Relaxed structures: Fm-3m BaO(100) on P4/nmm PrSF(001)

1 cell of BaO(100) on 1 of PrSF(001), with [01-1] along [100]; the film is strained by +1.8% and +1.8% in the plane and −0.9% along its normal. The learned potential PET-MAD placed the film on the substrate, for up to three pairs of terminations. DFT then relaxed up to 6 Å on each side of the interface, with the rest of the substrate held and the rest of the film rigid, and the same atoms of each slab alone.

The interface (7 Ba, 6 F, 7 O, 6 Pr and 6 S atoms), relaxed in r2SCAN+rVV10:
32
Lattice="3.9719 0 0 0 3.9719 0 0 0 51.84" pbc="T T F"
S 1.99 0 6.583
Pr 0.005 1.98 7.513
F 1.989 1.982 9.156
F 0.006 3.968 9.158
Pr 1.987 3.97 10.784
S 0 1.986 11.653
S 1.986 0 13.726
Pr 0 1.986 14.572
F 0 0 16.153
F 1.986 1.986 16.153
Pr 1.986 0 17.735
S 0 1.986 18.581
S 1.986 0 20.654
Pr 3.97 1.984 21.514
F 1.983 1.98 23.103
F 3.969 3.967 23.103
Pr 1.98 3.964 24.702
S 3.966 1.977 25.567
Ba 3.932 1.897 28.798
O 1.954 3.918 28.869
O 3.93 1.9 31.48
Ba 1.943 3.879 31.504
Ba 3.929 1.894 34.238
O 1.943 3.88 34.238
O 3.929 1.894 36.971
Ba 1.943 3.88 36.971
Ba 3.929 1.894 39.703
O 1.943 3.88 39.703
O 3.916 1.897 42.507
Ba 1.946 3.884 42.451
O 1.935 3.869 45.018
Ba 3.926 1.893 45.14

The strained slab of Fm-3m BaO(100) alone (7 Ba and 7 O atoms), relaxed in r2SCAN+rVV10:
14
Lattice="3.9719 0 0 0 3.9719 0 0 0 30.24" pbc="T T F"
Ba 3.903 1.889 6.959
O 1.94 3.895 7.081
O 3.914 1.883 9.572
Ba 1.919 3.871 9.645
Ba 3.917 1.872 12.391
O 1.931 3.858 12.391
O 3.917 1.872 15.124
Ba 1.931 3.858 15.124
Ba 3.917 1.872 17.857
O 1.931 3.858 17.857
Ba 1.935 3.862 20.605
O 3.905 1.875 20.66
O 1.923 3.847 23.171
Ba 3.915 1.871 23.293
